Relaxed structures: RhCu2Al4

Biaxial strain was applied to RhCu2Al4 in the (001) plane. Positive strain is tensile. Indices refer to the conventional cell of the ordered crystal (Cmmm). The atoms and the rest of the lattice relaxed, so that the only stress is the imposed one.

RhCu2Al4 (Cmmm), relaxed in PBEsol (GPAW):
{"group": "Cmmm", "cell": {"a": 6.093, "b": 8.101, "c": 4.05}, "sites": [["Al", "4e", 0.25, 0.25, 0], ["Al", "4h", 0.224, 0.5, 0.5], ["Cu", "4j", 0, 0.2368, 0.5], ["Rh", "2a", 0, 0, 0]]}

RhCu2Al4 (Cmmm), -2% biaxial strain in the (001) plane, relaxed in r2SCAN (VASP):
{"group": "Cmmm", "cell": {"a": 5.957, "b": 7.931, "c": 4.118}, "sites": [["Al", "4e", 0.25, 0.25, 0], ["Al", "4h", 0.2259, 0.5, 0.5], ["Cu", "4j", 0, 0.2374, 0.5], ["Rh", "2a", 0, 0, 0]]}

RhCu2Al4 (Cmmm), -2% biaxial strain in the (001) plane, relaxed in PBEsol (GPAW):
{"group": "Cmmm", "cell": {"a": 5.971, "b": 7.939, "c": 4.12}, "sites": [["Al", "4e", 0.25, 0.25, 0], ["Al", "4h", 0.2248, 0.5, 0.5], ["Cu", "4j", 0, 0.2365, 0.5], ["Rh", "2a", 0, 0, 0]]}

RhCu2Al4 (Cmmm), -1% biaxial strain in the (001) plane, relaxed in r2SCAN (VASP):
{"group": "Cmmm", "cell": {"a": 6.017, "b": 8.012, "c": 4.085}, "sites": [["Al", "4e", 0.25, 0.25, 0], ["Al", "4h", 0.2255, 0.5, 0.5], ["Cu", "4j", 0, 0.2376, 0.5], ["Rh", "2a", 0, 0, 0]]}

RhCu2Al4 (Cmmm), -1% biaxial strain in the (001) plane, relaxed in PBEsol (GPAW):
{"group": "Cmmm", "cell": {"a": 6.032, "b": 8.02, "c": 4.084}, "sites": [["Al", "4e", 0.25, 0.25, 0], ["Al", "4h", 0.2244, 0.5, 0.5], ["Cu", "4j", 0, 0.2366, 0.5], ["Rh", "2a", 0, 0, 0]]}

RhCu2Al4 (Cmmm), +1% biaxial strain in the (001) plane, relaxed in r2SCAN (VASP):
{"group": "Cmmm", "cell": {"a": 6.139, "b": 8.174, "c": 4.021}, "sites": [["Al", "4e", 0.25, 0.25, 0], ["Al", "4h", 0.2249, 0.5, 0.5], ["Cu", "4j", 0, 0.238, 0.5], ["Rh", "2a", 0, 0, 0]]}

RhCu2Al4 (Cmmm), +1% biaxial strain in the (001) plane, relaxed in PBEsol (GPAW):
{"group": "Cmmm", "cell": {"a": 6.154, "b": 8.182, "c": 4.019}, "sites": [["Al", "4e", 0.25, 0.25, 0], ["Al", "4h", 0.2238, 0.5, 0.5], ["Cu", "4j", 0, 0.237, 0.5], ["Rh", "2a", 0, 0, 0]]}

RhCu2Al4 (Cmmm), +2% biaxial strain in the (001) plane, relaxed in r2SCAN (VASP):
{"group": "Cmmm", "cell": {"a": 6.2, "b": 8.255, "c": 3.992}, "sites": [["Al", "4e", 0.25, 0.25, 0], ["Al", "4h", 0.2247, 0.5, 0.5], ["Cu", "4j", 0, 0.2381, 0.5], ["Rh", "2a", 0, 0, 0]]}

RhCu2Al4 (Cmmm), +2% biaxial strain in the (001) plane, relaxed in PBEsol (GPAW):
{"group": "Cmmm", "cell": {"a": 6.215, "b": 8.263, "c": 3.988}, "sites": [["Al", "4e", 0.25, 0.25, 0], ["Al", "4h", 0.2235, 0.5, 0.5], ["Cu", "4j", 0, 0.2373, 0.5], ["Rh", "2a", 0, 0, 0]]}

RhCu2Al4 (Cmmm), +2% biaxial strain in the (001) plane, other dimensions held, relaxed in r2SCAN (VASP):
{"group": "Cmmm", "cell": {"a": 6.2, "b": 8.255, "c": 4.051}, "sites": [["Al", "4e", 0.25, 0.25, 0], ["Al", "4h", 0.226, 0.5, 0.5], ["Cu", "4j", 0, 0.2381, 0.5], ["Rh", "2a", 0, 0, 0]]}

RhCu2Al4 (Cmmm), +2% biaxial strain in the (001) plane, other dimensions held, relaxed in PBEsol (GPAW):
{"group": "Cmmm", "cell": {"a": 6.215, "b": 8.263, "c": 4.05}, "sites": [["Al", "4e", 0.25, 0.25, 0], ["Al", "4h", 0.225, 0.5, 0.5], ["Cu", "4j", 0, 0.2372, 0.5], ["Rh", "2a", 0, 0, 0]]}
